Relaxed structures from a DFT study of the Al vacancy at the antiphase boundary on (111) in Al3Sc (Pm-3m); with a shift of 1/2[1-10]

They can include metastable forms, forms that only their symmetry keeps from distorting, and reference structures, such as a clean host or a free molecule. Many lattices were held, and may come from another functional. Learned potentials proposed many of the starting structures, and made any amorphous part.

A periodic cell with the fault and a point defect at one site (89 Al and 30 Sc atoms), relaxed in r2SCAN:
119
Lattice="8.668 -5.0045 0 0 10.0089 0 -1.3233 -0.764 23.8089" pbc="T T T"
Sc 5.722 -3.372 1.203
Al 1.389 -0.868 1.207
Al 4.277 -0.869 1.205
Al 7.169 -0.871 1.203
Al -0.056 1.634 1.205
Sc 2.832 1.634 1.203
Al 5.722 1.635 1.205
Al 1.389 4.136 1.206
Al 4.279 4.136 1.207
Al 7.167 4.136 1.205
Sc -0.056 6.639 1.203
Al 2.832 6.639 1.206
Al 7.169 -4.206 3.577
Sc 2.836 -1.701 3.563
Al 5.726 -1.709 3.573
Al 1.396 0.803 3.578
Al 4.275 0.803 3.576
Al 7.177 0.803 3.571
Sc -0.053 3.301 3.556
Al 2.835 3.299 3.578
Sc 5.727 3.3 3.561
Al 1.389 5.808 3.576
Al 4.282 5.803 3.573
Al -0.052 8.305 3.577
Al 4.281 -2.528 5.942
Al 7.188 -2.536 5.935
Al 2.848 -0.028 5.943
Sc 5.739 -0.039 5.925
Al 1.399 2.473 5.937
Al 4.291 2.47 5.942
Al 7.169 2.47 5.945
Al -0.042 4.971 5.931
Sc 2.842 4.976 5.949
Al 5.73 4.966 5.934
Al 1.405 7.481 5.948
Sc -0.044 -0.034 5.956
Sc 5.735 -3.379 8.306
Al 7.175 -0.874 8.286
Al 1.413 -0.848 8.334
Al 4.319 -0.848 8.3
Al -0.043 1.631 8.308
Sc 2.85 1.647 8.347
Al 5.726 1.614 8.292
Al 4.28 4.131 8.305
Al 7.191 4.145 8.316
Al 1.415 4.156 8.306
Sc -0.052 6.644 8.326
Al 2.843 6.648 8.32
Sc 2.893 -1.635 10.607
Sc -0.042 3.325 10.568
Sc 5.72 3.282 10.576
Al 7.178 0.791 10.731
Al 4.289 5.817 10.712
Al 7.193 -4.202 10.771
Al 5.788 -1.759 10.76
Al 1.414 0.84 10.781
Al 2.829 3.369 10.771
Al 1.423 5.832 10.778
Al -0.034 8.325 10.773
Al 5.765 0.006 13.013
Al 4.365 -2.497 13.068
Al 0.019 0.014 13.131
Al 2.884 0.038 13.111
Al 1.467 2.533 13.095
Al 7.225 2.498 13.057
Al 0.023 5.022 13.082
Al 2.911 5.03 13.114
Al 5.806 5.006 13.059
Sc 7.268 -2.498 13.277
Sc 4.333 2.514 13.251
Sc 1.466 7.531 13.269
Al 5.814 -3.313 15.547
Al 1.495 -0.791 15.539
Sc 4.387 -0.803 15.534
Al 7.269 -0.787 15.533
Al 0.06 1.696 15.549
Al 5.826 1.697 15.535
Sc 1.486 4.209 15.545
Al 4.378 4.208 15.54
Sc 7.263 4.197 15.54
Al 0.029 6.698 15.546
Al 2.942 6.704 15.545
Al 2.927 1.696 15.554
Al 7.275 -4.139 17.921
Al 2.932 -1.64 17.91
Al 5.829 -1.635 17.917
Sc 1.495 0.865 17.911
Al 4.383 0.868 17.917
Sc 7.274 0.868 17.901
Al 0.041 3.365 17.912
Al 2.94 3.368 17.921
Al 5.815 3.361 17.91
Al 1.495 5.877 17.918
Sc 4.387 5.871 17.902
Al 0.05 8.373 17.922
Al 4.392 -2.464 20.277
Sc 7.281 -2.466 20.294
Al 0.054 0.034 20.283
Al 2.953 0.033 20.278
Al 5.833 0.034 20.28
Al 1.502 2.542 20.277
Sc 4.393 2.536 20.295
Al 7.28 2.54 20.277
Al 0.061 5.039 20.276
Al 2.945 5.039 20.28
Al 5.84 5.037 20.277
Sc 1.502 7.543 20.293
Al 5.84 -3.301 22.647
Al 1.505 -0.8 22.648
Sc 4.395 -0.799 22.65
Al 7.285 -0.8 22.647
Al 0.059 1.704 22.648
Al 2.95 1.703 22.647
Al 5.839 1.704 22.649
Al 4.395 4.205 22.648
Al 0.06 6.707 22.647
Al 2.949 6.708 22.648
Sc 1.506 4.205 22.65
Sc 7.284 4.206 22.651

A periodic cell with the fault and a point defect at one site (89 Al and 30 Sc atoms), relaxed in r2SCAN:
119
Lattice="8.668 -5.0045 0 0 10.0089 0 -1.3233 -0.764 23.8089" pbc="T T T"
Sc 5.716 -3.372 1.204
Al 1.383 -0.871 1.206
Al 4.272 -0.87 1.208
Al 7.162 -0.87 1.207
Al -0.063 1.634 1.206
Sc 2.828 1.632 1.202
Al 5.717 1.632 1.205
Al 1.383 4.134 1.208
Al 4.272 4.135 1.205
Al 7.162 4.135 1.205
Sc -0.062 6.636 1.204
Al 2.828 6.638 1.207
Al 7.153 -4.205 3.575
Sc 2.824 -1.705 3.565
Al 5.714 -1.709 3.578
Al 1.385 0.8 3.573
Al 4.266 0.798 3.578
Al 7.161 0.798 3.576
Sc -0.065 3.299 3.565
Al 2.824 3.295 3.578
Sc 5.714 3.299 3.558
Al 1.377 5.803 3.578
Al 4.272 5.803 3.576
Al -0.065 8.298 3.575
Al 4.27 -2.539 5.939
Al 7.173 -2.533 5.95
Sc -0.067 -0.039 5.933
Al 2.823 -0.036 5.941
Al 1.381 2.463 5.941
Al 4.275 2.468 5.943
Al 7.157 2.465 5.933
Al -0.064 4.967 5.939
Al 5.713 4.966 5.933
Al 1.393 7.478 5.95
Sc 5.712 -0.038 5.951
Sc 2.823 4.966 5.951
Sc 5.717 -3.368 8.318
Al 1.358 -0.854 8.314
Al 4.27 -0.853 8.324
Al 7.155 -0.868 8.321
Al -0.06 1.603 8.314
Sc 2.826 1.631 8.322
Al 5.717 1.625 8.308
Al 1.397 4.125 8.324
Al 4.266 4.139 8.308
Al 7.171 4.14 8.287
Sc -0.058 6.635 8.318
Al 2.826 6.63 8.321
Sc 2.824 -1.669 10.595
Sc -0.034 3.28 10.595
Sc 5.75 3.32 10.568
Al 7.175 0.807 10.732
Al 4.286 5.81 10.732
Al 7.163 -4.19 10.764
Al 5.738 -1.688 10.776
Al 4.324 0.801 10.774
Al 2.856 3.344 10.774
Al 1.407 5.814 10.776
Al -0.047 8.299 10.764
Al 0.101 0.058 12.962
Al 4.372 -2.487 13.082
Al 2.94 0.01 13.076
Al 5.827 0.021 13.128
Al 1.479 2.541 13.076
Al 7.253 2.52 13.078
Al 0.032 5.03 13.082
Al 2.932 5.035 13.128
Al 5.809 5.021 13.078
Sc 7.274 -2.489 13.278
Sc 4.354 2.514 13.255
Sc 1.482 7.544 13.278
Al 5.829 -3.312 15.547
Al 1.521 -0.784 15.545
Sc 4.403 -0.805 15.548
Al 7.286 -0.789 15.547
Al 0.082 1.709 15.545
Al 2.937 1.695 15.544
Al 5.85 1.708 15.537
Sc 1.504 4.215 15.548
Al 4.404 4.212 15.537
Sc 7.307 4.219 15.505
Al 0.046 6.704 15.547
Al 2.96 6.705 15.547
Al 7.288 -4.136 17.912
Al 2.942 -1.638 17.913
Al 5.842 -1.633 17.92
Sc 1.51 0.872 17.911
Al 4.398 0.874 17.919
Sc 7.285 0.872 17.908
Al 0.053 3.367 17.913
Al 2.956 3.371 17.919
Al 5.838 3.371 17.9
Al 1.507 5.876 17.92
Sc 4.398 5.873 17.908
Al 0.063 8.38 17.912
Al 4.397 -2.463 20.278
Sc 7.286 -2.467 20.293
Al 0.06 0.034 20.279
Al 2.956 0.035 20.279
Al 5.839 0.035 20.28
Al 1.509 2.543 20.279
Sc 4.399 2.54 20.291
Al 7.286 2.545 20.275
Al 0.066 5.039 20.278
Al 2.95 5.039 20.28
Al 5.847 5.038 20.275
Sc 1.507 7.543 20.293
Al 5.839 -3.302 22.647
Al 1.506 -0.801 22.648
Al 7.284 -0.8 22.649
Al 0.06 1.705 22.648
Al 2.951 1.704 22.647
Al 5.839 1.703 22.648
Al 4.395 4.206 22.648
Sc 7.285 4.206 22.648
Al 0.06 6.708 22.647
Al 2.949 6.708 22.649
Sc 4.395 -0.8 22.651
Sc 1.505 4.206 22.651

A periodic cell with the fault and a point defect at one site (89 Al and 30 Sc atoms), relaxed in r2SCAN:
119
Lattice="8.668 -5.0045 0 0 10.0089 0 -1.3233 -0.764 23.8089" pbc="T T T"
Sc 5.724 -3.373 1.204
Al 1.392 -0.872 1.204
Al 4.278 -0.873 1.207
Al 7.17 -0.873 1.206
Al -0.055 1.633 1.207
Sc 2.833 1.629 1.205
Al 5.722 1.631 1.21
Al 1.39 4.135 1.209
Al 4.277 4.134 1.211
Al 7.168 4.135 1.211
Sc -0.057 6.636 1.199
Al 2.832 6.635 1.207
Al 7.159 -4.205 3.586
Sc 2.838 -1.709 3.563
Al 5.724 -1.713 3.576
Al 1.396 0.799 3.574
Al 4.27 0.805 3.59
Al 7.177 0.795 3.572
Sc -0.049 3.295 3.567
Al 2.838 3.299 3.576
Sc 5.726 3.299 3.566
Al 1.384 5.805 3.569
Al 4.281 5.799 3.574
Al -0.051 8.296 3.572
Al 7.177 -2.538 5.948
Sc 5.724 -0.051 5.937
Sc -0.043 -0.027 5.936
Al 2.84 -0.035 5.938
Al 7.192 2.452 5.915
Al -0.047 4.968 5.932
Sc 2.838 4.971 5.942
Al 1.4 7.472 5.936
Al 4.285 -2.569 5.951
Al 1.422 2.481 5.957
Al 4.303 2.481 5.964
Al 5.725 4.953 5.959
Sc 5.714 -3.385 8.329
Al 1.369 -0.868 8.298
Al 4.291 -0.865 8.292
Al 7.164 -0.858 8.297
Al -0.054 1.634 8.3
Sc 2.844 1.643 8.324
Al 5.729 1.621 8.282
Al 7.187 4.14 8.279
Al 1.439 4.164 8.319
Sc -0.053 6.637 8.309
Al 2.819 6.613 8.308
Sc 5.696 3.338 10.527
Sc 2.837 -1.672 10.564
Sc -0.053 3.318 10.574
Al 1.384 0.814 10.712
Al 4.291 0.837 10.75
Al 7.156 0.823 10.714
Al 7.166 -4.207 10.751
Al 5.728 -1.678 10.759
Al 2.827 3.341 10.787
Al 1.376 5.84 10.787
Al 4.247 5.826 10.764
Al -0.059 8.329 10.765
Al 4.359 -2.472 13.07
Al 0.045 0.03 13.111
Al 2.922 0.025 13.073
Al 5.817 0.026 13.106
Al 1.475 2.531 13.07
Al 7.248 2.534 13.064
Al 0.026 5.025 13.076
Al 2.924 5.024 13.147
Al 5.813 5.013 13.077
Sc 7.253 -2.485 13.269
Sc 4.372 2.525 13.277
Sc 1.476 7.534 13.272
Al 5.815 -3.316 15.546
Al 1.503 -0.79 15.543
Sc 4.391 -0.802 15.537
Al 7.279 -0.795 15.544
Al 0.061 1.701 15.546
Al 5.84 1.701 15.545
Sc 1.496 4.203 15.549
Al 4.39 4.212 15.548
Sc 7.28 4.206 15.537
Al 0.038 6.699 15.545
Al 2.951 6.702 15.545
Al 2.933 1.693 15.553
Al 7.279 -4.135 17.92
Al 2.939 -1.638 17.916
Al 5.837 -1.636 17.92
Sc 1.503 0.868 17.907
Al 4.393 0.869 17.921
Sc 7.283 0.868 17.906
Al 0.048 3.364 17.917
Al 2.95 3.369 17.923
Al 5.828 3.367 17.917
Al 1.502 5.874 17.921
Sc 4.392 5.874 17.909
Al 0.059 8.375 17.92
Al 4.396 -2.462 20.28
Sc 7.286 -2.467 20.296
Al 0.059 0.032 20.282
Al 2.954 0.033 20.279
Al 5.837 0.033 20.28
Al 1.507 2.54 20.279
Sc 4.396 2.537 20.298
Al 7.286 2.541 20.278
Al 0.066 5.037 20.279
Al 2.949 5.036 20.283
Al 5.844 5.038 20.28
Sc 1.507 7.541 20.295
Al 5.842 -3.301 22.649
Al 1.506 -0.802 22.649
Sc 4.397 -0.798 22.65
Al 7.286 -0.803 22.649
Al 2.951 1.701 22.649
Al 5.842 1.702 22.65
Al 4.396 4.204 22.65
Sc 7.285 4.204 22.65
Al 0.064 6.706 22.647
Al 0.062 1.701 22.651
Sc 1.507 4.203 22.651
Al 2.951 6.709 22.65

A periodic cell with the fault and a point defect at one site (89 Al and 30 Sc atoms), relaxed in r2SCAN:
119
Lattice="8.668 -5.0045 0 0 10.0089 0 -1.3233 -0.764 23.8089" pbc="T T T"
Sc 5.719 -3.37 1.203
Al 4.272 -0.871 1.203
Al 7.17 -0.857 1.203
Al -0.06 1.634 1.203
Sc 2.828 1.631 1.202
Al 5.713 1.657 1.195
Al 1.407 4.143 1.212
Al 7.14 4.128 1.195
Sc -0.059 6.637 1.201
Al 2.833 6.613 1.211
Al 1.377 9.126 1.204
Al 4.256 5.794 3.549
Al 7.129 -4.213 3.553
Sc 2.822 -1.692 3.553
Al 5.71 -1.703 3.566
Al 1.379 0.804 3.564
Al 4.262 0.829 3.552
Al 7.158 0.808 3.566
Sc -0.075 3.298 3.554
Al 2.825 3.317 3.553
Sc 5.71 3.305 3.553
Al 1.356 5.818 3.585
Al -0.072 8.304 3.569
Al 4.269 -2.538 5.912
Al 7.165 -2.525 5.93
Sc -0.075 -0.029 5.935
Al 2.819 -0.033 5.926
Sc 5.706 -0.026 5.935
Al 1.383 2.472 5.912
Al 4.276 2.483 5.929
Al 7.156 2.471 5.931
Al -0.072 4.977 5.927
Sc 2.817 4.978 5.94
Al 5.706 4.971 5.923
Al 1.382 7.484 5.933
Sc 5.713 -3.365 8.306
Al 1.37 -0.861 8.298
Al 4.282 -0.855 8.295
Al 7.147 -0.861 8.298
Al -0.069 1.63 8.297
Sc 2.823 1.638 8.306
Al 5.711 1.632 8.297
Al 1.392 4.148 8.29
Al 4.261 4.142 8.296
Al 7.17 4.148 8.293
Sc -0.067 6.644 8.312
Al 2.821 6.636 8.296
Sc 2.846 -1.691 10.574
Sc -0.044 3.316 10.572
Sc 5.733 3.316 10.573
Al 1.389 0.808 10.723
Al 7.168 0.807 10.722
Al 4.28 5.812 10.722
Al 7.181 -4.187 10.773
Al 5.739 -1.69 10.774
Al 4.292 0.815 10.773
Al 2.849 3.314 10.774
Al 1.401 5.821 10.772
Al -0.042 8.322 10.776
Al 4.371 -2.48 13.077
Al 0.049 0.028 13.131
Al 2.929 0.019 13.077
Al 5.829 0.027 13.129
Al 1.481 2.524 13.077
Al 7.26 2.527 13.079
Al 0.039 5.023 13.077
Al 2.941 5.033 13.13
Al 5.818 5.025 13.078
Sc 7.265 -2.48 13.278
Sc 4.375 2.523 13.279
Sc 1.484 7.53 13.278
Sc 4.396 -0.801 15.544
Sc 1.508 4.201 15.545
Sc 7.286 4.202 15.546
Al 5.828 -3.312 15.556
Al 1.509 -0.795 15.552
Al 7.289 -0.796 15.551
Al 0.07 1.697 15.553
Al 2.938 1.691 15.557
Al 5.85 1.698 15.552
Al 4.399 4.212 15.553
Al 0.051 6.696 15.556
Al 2.959 6.703 15.552
Al 7.292 -4.138 17.927
Al 2.947 -1.644 17.92
Al 5.848 -1.64 17.925
Sc 1.512 0.864 17.913
Al 4.401 0.864 17.929
Sc 7.291 0.866 17.907
Al 0.059 3.363 17.921
Al 2.957 3.368 17.929
Al 5.84 3.365 17.925
Al 1.511 5.87 17.926
Sc 4.403 5.871 17.913
Al 0.07 8.371 17.926
Al 4.407 -2.467 20.282
Sc 7.301 -2.472 20.302
Al 0.067 0.028 20.286
Al 2.957 0.036 20.298
Al 5.849 0.027 20.283
Al 1.518 2.539 20.285
Sc 4.408 2.532 20.3
Al 7.297 2.535 20.28
Al 0.071 5.036 20.276
Al 2.956 5.03 20.287
Al 5.845 5.037 20.296
Sc 1.52 7.534 20.303
Al 7.293 -0.802 22.65
Al 5.864 1.689 22.634
Sc 1.509 4.202 22.646
Al 0.067 6.701 22.65
Al 5.847 -3.305 22.653
Al 1.512 -0.805 22.655
Sc 4.399 -0.813 22.652
Al 0.09 1.712 22.667
Al 2.967 1.714 22.672
Al 4.394 4.186 22.671
Sc 7.297 4.208 22.652
Al 2.956 6.677 22.669

A periodic cell with the fault and a point defect at one site (89 Al and 30 Sc atoms), relaxed in r2SCAN:
119
Lattice="8.668 -5.0045 0 0 10.0089 0 -1.3233 -0.764 23.8089" pbc="T T T"
Sc 5.717 -3.372 1.202
Al 1.361 -0.862 1.211
Al 4.265 -0.857 1.204
Al 7.163 -0.871 1.203
Al -0.066 1.61 1.211
Sc 2.827 1.632 1.201
Al 5.722 1.655 1.194
Al 1.39 4.123 1.204
Al 4.294 4.128 1.194
Sc -0.062 6.637 1.202
Al 2.828 6.639 1.203
Al 7.172 0.83 3.549
Al 4.305 5.796 3.549
Al 7.177 -4.215 3.551
Sc 2.841 -1.706 3.553
Al 5.724 -1.704 3.566
Al 1.411 0.814 3.584
Al 4.275 0.807 3.57
Sc -0.057 3.313 3.553
Al 2.836 3.299 3.57
Sc 5.724 3.305 3.551
Al 1.387 5.809 3.566
Al -0.061 8.323 3.551
Al 4.283 -2.53 5.926
Al 7.176 -2.533 5.915
Sc -0.046 -0.026 5.94
Al 2.842 -0.027 5.926
Sc 5.732 -0.025 5.934
Al 1.398 2.475 5.926
Al 4.291 2.478 5.934
Al 7.172 2.479 5.923
Al -0.049 4.974 5.926
Sc 2.844 4.977 5.934
Al 5.733 4.972 5.923
Al 1.395 7.481 5.915
Sc 5.731 -3.363 8.305
Al 1.389 -0.862 8.295
Al 4.302 -0.854 8.295
Al 7.168 -0.859 8.297
Al -0.052 1.634 8.295
Sc 2.842 1.641 8.31
Al 5.728 1.633 8.297
Al 4.278 4.144 8.297
Al 7.186 4.149 8.292
Al 1.412 4.152 8.295
Sc -0.047 6.644 8.305
Al 2.84 6.637 8.297
Sc 2.853 -1.688 10.573
Sc -0.035 3.315 10.573
Sc 5.746 3.317 10.574
Al 1.401 0.809 10.717
Al 7.179 0.808 10.719
Al 4.289 5.813 10.719
Al 7.19 -4.185 10.775
Al 5.748 -1.688 10.775
Al 4.302 0.817 10.775
Al 2.859 3.317 10.775
Al 1.412 5.822 10.775
Al -0.03 8.319 10.775
Al 4.371 -2.479 13.077
Al 0.049 0.028 13.127
Al 2.926 0.021 13.076
Al 5.828 0.029 13.131
Al 1.482 2.523 13.076
Al 7.26 2.524 13.078
Al 0.039 5.025 13.077
Al 2.94 5.033 13.131
Al 5.816 5.026 13.078
Sc 7.263 -2.478 13.28
Sc 4.375 2.526 13.282
Sc 1.485 7.529 13.28
Sc 4.388 -0.803 15.544
Sc 1.499 4.201 15.544
Sc 7.274 4.199 15.545
Al 5.818 -3.314 15.557
Al 1.5 -0.798 15.553
Al 7.28 -0.796 15.553
Al 0.059 1.698 15.553
Al 2.927 1.69 15.555
Al 5.84 1.696 15.555
Al 4.389 4.21 15.555
Al 0.039 6.696 15.557
Al 2.951 6.703 15.553
Al 7.275 -4.14 17.926
Al 2.929 -1.646 17.92
Al 5.831 -1.641 17.927
Sc 1.497 0.864 17.907
Al 4.386 0.863 17.93
Sc 7.274 0.861 17.914
Al 0.039 3.36 17.92
Al 2.94 3.367 17.93
Al 5.821 3.361 17.924
Al 1.494 5.87 17.927
Sc 4.383 5.869 17.914
Al 0.052 8.37 17.926
Al 4.385 -2.468 20.283
Sc 7.272 -2.476 20.304
Al 0.053 0.031 20.279
Al 2.941 0.027 20.281
Al 5.833 0.034 20.301
Al 1.494 2.534 20.281
Sc 4.382 2.53 20.299
Al 7.272 2.538 20.285
Al 0.055 5.032 20.283
Al 2.946 5.035 20.301
Al 5.834 5.029 20.285
Sc 1.491 7.536 20.304
Al 2.924 1.688 22.633
Sc 7.279 4.202 22.648
Al 5.832 -3.332 22.668
Al 1.496 -0.802 22.65
Sc 4.389 -0.814 22.652
Al 7.276 -0.806 22.655
Al 0.053 1.697 22.65
Al 5.819 1.713 22.672
Sc 1.49 4.208 22.652
Al 4.393 4.183 22.672
Al 0.03 6.717 22.668
Al 2.94 6.704 22.655
